Relaxed structures from a DFT study of CH2NH2 adsorbed on Ru/Si-terminated CsCl-type RuSi(110)

They can include metastable forms and reference structures, such as a clean host or a free molecule. Learned potentials proposed many of the starting structures, and made any amorphous part.

A slab (CH4NRu32Si32), relaxed in rev-vdW-DF2 with the first 32 atoms held:
70
Lattice="10.1525 0 0 -3.3842 9.5719 0 0 0 22.5" pbc="T T F"
Ru 0.846 1.196 6
Si 3.384 1.196 6
Ru 5.922 1.196 6
Si 8.46 1.196 6
Si 0 3.59 6
Ru 2.538 3.59 6
Si 5.076 3.59 6
Ru 7.614 3.59 6
Ru -0.846 5.982 6
Si 1.692 5.982 6
Ru 4.23 5.982 6
Si 6.768 5.982 6
Si -1.692 8.375 6
Ru 0.846 8.375 6
Si 3.384 8.375 6
Ru 5.922 8.375 6
Si 0 0 8.072
Ru 2.538 0 8.072
Si 5.076 0 8.072
Ru 7.614 0 8.072
Ru -0.846 2.393 8.072
Si 1.692 2.393 8.072
Ru 4.23 2.393 8.072
Si 6.768 2.393 8.072
Si -1.692 4.786 8.072
Ru 0.846 4.786 8.072
Si 3.384 4.786 8.072
Ru 5.922 4.786 8.072
Ru -2.538 7.179 8.072
Si 0 7.179 8.072
Ru 2.538 7.179 8.072
Si 5.076 7.179 8.072
Ru 0.845 1.198 10.09
Ru 5.925 1.203 10.091
Ru 2.543 3.594 10.09
Ru 7.583 3.614 10.116
Ru -0.87 6.009 10.114
Ru 4.263 5.961 10.115
Ru 0.848 8.376 10.09
Ru 5.956 8.361 10.115
Si 3.381 1.192 10.173
Si 8.462 1.197 10.18
Si 0.007 3.581 10.184
Si 5.06 3.566 10.195
Si 1.692 5.984 10.179
Si 6.767 5.98 10.217
Si -1.675 8.399 10.168
Si 3.375 8.38 10.184
Ru 7.61 0.018 12.124
Ru 4.208 2.361 12.127
Ru 9.302 2.374 12.127
Ru 0.868 4.787 12.123
Ru 2.52 7.168 12.126
Ru -0.856 9.558 12.12
Si -1.621 4.75 12.175
Ru 5.933 4.805 12.23
Si 5.018 7.231 12.176
Si 1.672 2.388 12.278
Si 6.758 2.397 12.261
Si 3.392 4.778 12.261
Ru 7.575 7.121 12.257
Si -0.019 7.17 12.293
Si 1.694 9.551 12.278
Si 6.765 9.551 12.292
N 6.321 5.325 14.335
C 7.171 6.561 14.322
H 6.797 4.545 14.797
H 5.435 5.482 14.825
H -2.039 6.36 14.846
H 6.634 7.371 14.831

A slab (CH4NRu32Si32), relaxed in rev-vdW-DF2 with the first 32 atoms held:
70
Lattice="10.1525 0 0 -3.3842 9.5719 0 0 0 22.5" pbc="T T F"
Ru 0.846 1.196 6
Si 3.384 1.196 6
Ru 5.922 1.196 6
Si 8.46 1.196 6
Si 0 3.59 6
Ru 2.538 3.59 6
Si 5.076 3.59 6
Ru 7.614 3.59 6
Ru -0.846 5.982 6
Si 1.692 5.982 6
Ru 4.23 5.982 6
Si 6.768 5.982 6
Si -1.692 8.375 6
Ru 0.846 8.375 6
Si 3.384 8.375 6
Ru 5.922 8.375 6
Si 0 0 8.072
Ru 2.538 0 8.072
Si 5.076 0 8.072
Ru 7.614 0 8.072
Ru -0.846 2.393 8.072
Si 1.692 2.393 8.072
Ru 4.23 2.393 8.072
Si 6.768 2.393 8.072
Si -1.692 4.786 8.072
Ru 0.846 4.786 8.072
Si 3.384 4.786 8.072
Ru 5.922 4.786 8.072
Ru -2.538 7.179 8.072
Si 0 7.179 8.072
Ru 2.538 7.179 8.072
Si 5.076 7.179 8.072
Ru 0.848 1.184 10.087
Ru 5.937 1.151 10.076
Ru 2.541 3.586 10.085
Ru 7.617 3.609 10.053
Ru -0.839 5.987 10.084
Ru 4.223 5.984 10.091
Ru 0.836 8.373 10.098
Ru 5.882 8.398 10.109
Si 3.387 1.197 10.18
Si 8.439 1.219 10.218
Si -0.001 3.598 10.167
Si 5.102 3.577 10.194
Si 1.685 5.982 10.179
Si 6.77 5.98 10.172
Si -1.686 8.37 10.184
Si 3.379 8.365 10.2
Ru 2.538 0.006 12.137
Ru -0.84 2.433 12.111
Ru 4.259 2.386 12.116
Ru 0.848 4.779 12.122
Ru 5.928 4.8 12.135
Ru 2.519 7.173 12.129
Ru 7.613 7.162 12.114
Si 5.079 0.014 12.192
Ru 7.641 0.01 12.223
Si 3.378 4.78 12.243
Si -3.354 9.565 12.194
Si 1.71 2.399 12.287
Si 8.43 4.747 12.312
Si -0.018 7.158 12.272
Si 5.075 7.184 12.264
Si 6.804 2.527 12.761
N 7.519 0.476 14.395
C 6.862 1.815 14.578
H 8.489 0.506 14.719
H 3.658 9.308 14.918
H 5.843 1.664 14.962
H 7.415 2.441 15.296

A slab (CH4NRu32Si32), relaxed in rev-vdW-DF2 with the first 32 atoms held:
70
Lattice="10.1525 0 0 -3.3842 9.5719 0 0 0 22.5" pbc="T T F"
Ru 0.846 1.196 6
Si 3.384 1.196 6
Ru 5.922 1.196 6
Si 8.46 1.196 6
Si 0 3.59 6
Ru 2.538 3.59 6
Si 5.076 3.59 6
Ru 7.614 3.59 6
Ru -0.846 5.982 6
Si 1.692 5.982 6
Ru 4.23 5.982 6
Si 6.768 5.982 6
Si -1.692 8.375 6
Ru 0.846 8.375 6
Si 3.384 8.375 6
Ru 5.922 8.375 6
Si 0 0 8.072
Ru 2.538 0 8.072
Si 5.076 0 8.072
Ru 7.614 0 8.072
Ru -0.846 2.393 8.072
Si 1.692 2.393 8.072
Ru 4.23 2.393 8.072
Si 6.768 2.393 8.072
Si -1.692 4.786 8.072
Ru 0.846 4.786 8.072
Si 3.384 4.786 8.072
Ru 5.922 4.786 8.072
Ru -2.538 7.179 8.072
Si 0 7.179 8.072
Ru 2.538 7.179 8.072
Si 5.076 7.179 8.072
Ru 0.843 1.176 10.053
Ru 5.919 1.2 10.085
Ru 2.523 3.634 10.076
Ru 7.612 3.601 10.087
Ru -0.806 5.96 10.109
Ru 4.239 5.985 10.098
Ru 0.852 8.374 10.091
Ru 5.915 8.371 10.084
Si 3.358 1.209 10.194
Si 8.461 1.188 10.166
Si 0.021 3.566 10.217
Si 5.073 3.589 10.18
Si 1.698 5.993 10.2
Si 6.763 5.987 10.184
Si -1.694 8.378 10.172
Si 3.391 8.376 10.179
Ru 7.612 0.007 12.122
Ru 4.201 2.4 12.117
Ru 9.3 2.353 12.112
Ru 5.923 4.78 12.137
Ru -2.536 7.196 12.114
Ru 2.557 7.186 12.13
Ru -0.852 9.559 12.135
Si 5.082 0.006 12.243
Ru 0.82 4.776 12.222
Si 3.381 4.771 12.193
Si 8.43 4.793 12.194
Si 0.03 0.039 12.311
Si 6.75 2.387 12.287
Si 0.001 7.174 12.263
Si 5.094 7.2 12.272
Si 1.659 2.262 12.76
N 0.94 4.317 14.393
C 1.589 2.974 14.578
H -0.029 4.295 14.721
H 1.425 5.055 14.912
H 2.604 3.117 14.975
H 1.023 2.351 15.288

A slab (CH4NRu32Si32), relaxed in rev-vdW-DF2 with the first 32 atoms held:
70
Lattice="10.1525 0 0 -3.3842 9.5719 0 0 0 22.5" pbc="T T F"
Ru 0.846 1.196 6
Si 3.384 1.196 6
Ru 5.922 1.196 6
Si 8.46 1.196 6
Si 0 3.59 6
Ru 2.538 3.59 6
Si 5.076 3.59 6
Ru 7.614 3.59 6
Ru -0.846 5.982 6
Si 1.692 5.982 6
Ru 4.23 5.982 6
Si 6.768 5.982 6
Si -1.692 8.375 6
Ru 0.846 8.375 6
Si 3.384 8.375 6
Ru 5.922 8.375 6
Si 0 0 8.072
Ru 2.538 0 8.072
Si 5.076 0 8.072
Ru 7.614 0 8.072
Ru -0.846 2.393 8.072
Si 1.692 2.393 8.072
Ru 4.23 2.393 8.072
Si 6.768 2.393 8.072
Si -1.692 4.786 8.072
Ru 0.846 4.786 8.072
Si 3.384 4.786 8.072
Ru 5.922 4.786 8.072
Ru -2.538 7.179 8.072
Si 0 7.179 8.072
Ru 2.538 7.179 8.072
Si 5.076 7.179 8.072
Ru 0.843 1.188 10.092
Ru 5.938 1.159 10.076
Ru 2.54 3.586 10.086
Ru 7.619 3.607 10.057
Ru -0.841 5.988 10.086
Ru 4.23 5.978 10.096
Ru 0.839 8.373 10.099
Ru 5.881 8.398 10.114
Si 3.385 1.195 10.179
Si 8.45 1.223 10.212
Si 0 3.598 10.17
Si 5.101 3.578 10.189
Si 1.688 5.981 10.182
Si 6.767 5.979 10.178
Si -1.691 8.373 10.186
Si 3.373 8.359 10.191
Ru 2.535 0.005 12.136
Ru -0.844 2.437 12.119
Ru 4.257 2.385 12.115
Ru 0.85 4.783 12.121
Ru 5.933 4.777 12.14
Ru 2.529 7.172 12.127
Ru 7.61 7.166 12.116
Si 5.078 0.019 12.211
Ru 7.612 0.039 12.232
Si -3.375 9.567 12.219
Si 1.708 2.401 12.28
Si 3.383 4.778 12.26
Si 8.442 4.764 12.297
Si -0.015 7.163 12.27
Si 5.076 7.184 12.269
Si 6.776 2.427 12.617
C 7.427 0.483 14.352
N 6.823 1.865 14.517
H 8.427 0.5 14.798
H 5.869 1.827 14.896
H 3.423 9.324 14.886
H 7.381 2.475 15.129

A slab (CH4NRu32Si32), relaxed in rev-vdW-DF2 with the first 32 atoms held:
70
Lattice="10.1525 0 0 -3.3842 9.5719 0 0 0 22.5" pbc="T T F"
Ru 0.846 1.196 6
Si 3.384 1.196 6
Ru 5.922 1.196 6
Si 8.46 1.196 6
Si 0 3.59 6
Ru 2.538 3.59 6
Si 5.076 3.59 6
Ru 7.614 3.59 6
Ru -0.846 5.982 6
Si 1.692 5.982 6
Ru 4.23 5.982 6
Si 6.768 5.982 6
Si -1.692 8.375 6
Ru 0.846 8.375 6
Si 3.384 8.375 6
Ru 5.922 8.375 6
Si 0 0 8.072
Ru 2.538 0 8.072
Si 5.076 0 8.072
Ru 7.614 0 8.072
Ru -0.846 2.393 8.072
Si 1.692 2.393 8.072
Ru 4.23 2.393 8.072
Si 6.768 2.393 8.072
Si -1.692 4.786 8.072
Ru 0.846 4.786 8.072
Si 3.384 4.786 8.072
Ru 5.922 4.786 8.072
Ru -2.538 7.179 8.072
Si 0 7.179 8.072
Ru 2.538 7.179 8.072
Si 5.076 7.179 8.072
Ru 0.85 1.195 10.085
Ru 5.922 1.206 10.098
Ru 2.55 3.592 10.086
Ru 7.613 3.581 10.083
Ru -0.864 5.973 10.053
Ru 4.196 6.013 10.109
Ru 0.893 8.376 10.076
Ru 5.919 8.381 10.091
Si 3.385 1.193 10.18
Si 8.459 1.203 10.179
Si -0.009 3.588 10.167
Si 5.083 3.585 10.184
Si 1.663 5.994 10.217
Si 6.771 5.981 10.171
Si -1.672 8.355 10.194
Si 3.392 8.384 10.2
Ru 7.615 0.019 12.129
Ru -0.84 2.393 12.122
Ru 4.224 2.39 12.137
Ru 0.811 4.766 12.112
Ru 5.938 4.793 12.114
Ru 7.604 7.167 12.135
Ru -0.831 9.547 12.116
Si 0.004 0.007 12.243
Si 3.401 4.759 12.193
Ru 2.536 7.149 12.222
Si 1.68 9.563 12.193
Si 1.692 2.373 12.286
Si 6.782 2.416 12.272
Si -1.666 4.826 12.311
Si 5.071 7.177 12.264
Si -0.115 7.101 12.757
N 2.057 7.101 14.394
C 0.576 7.274 14.576
H 2.352 6.176 14.715
H 2.594 7.795 14.923
H 0.379 8.28 14.97
H 0.171 6.537 15.288
